Relaxed crystal structures

CSe2 (Cmce), relaxed in optB86b-vdW:
{"group": "Cmce", "cell": {"a": 6.515, "b": 5.759, "c": 8.953}, "sites": [["C", "4a", 0, 0, 0], ["Se", "8f", 0, 0.2202, 0.1285]]}

MgSn(CO3)2 (R-3), relaxed in optB86b-vdW:
{"group": "R-3", "cell": {"a": 4.929, "c": 16.377}, "sites": [["Mg", "3a", 0, 0, 0], ["Sn", "3b", 0, 0, 0.5], ["C", "6c", 0, 0, 0.2604], ["O", "18f", 0.048, 0.4348, 0.4077]]}

K2CN2 (C2/m), relaxed in optB86b-vdW:
{"group": "C2/m", "cell": {"a": 5.744, "b": 5.647, "c": 5.745, "beta": 108.56}, "sites": [["K", "4i", 0.3235, 0, 0.7118], ["C", "2a", 0, 0, 0], ["N", "4i", 0.1619, 0, 0.2044]]}

Al2CS (I-42d), relaxed in optB86b-vdW:
{"group": "I-42d", "cell": {"a": 5.033, "c": 9.694}, "sites": [["Al", "8d", 0.1764, 0.25, 0.125], ["C", "4a", 0, 0, 0], ["S", "4b", 0, 0, 0.5]]}

Al2CS (P-3m1), relaxed in optB86b-vdW:
{"group": "P-3m1", "cell": {"a": 3.5, "c": 11.703}, "sites": [["Al", "2d", "1/3", "2/3", 0.0769], ["Al", "2d", "1/3", "2/3", 0.7303], ["C", "2d", "1/3", "2/3", 0.8953], ["S", "2d", "1/3", "2/3", 0.3634]]}

Tb2CI2 (P-3m1), relaxed in optB86b-vdW:
{"group": "P-3m1", "cell": {"a": 3.854, "c": 10.477}, "sites": [["Tb", "2d", "1/3", "2/3", 0.1259], ["C", "1a", 0, 0, 0], ["I", "2d", "1/3", "2/3", 0.6673]]}

CuBC4N4 (P-43m), relaxed in optB86b-vdW:
{"group": "P-43m", "cell": {"a": 5.399}, "sites": [["Cu", "1a", 0, 0, 0], ["B", "1b", 0.5, 0.5, 0.5], ["C", "4e", 0.3305, 0.3305, 0.3305], ["N", "4e", 0.2063, 0.2063, 0.2063]]}
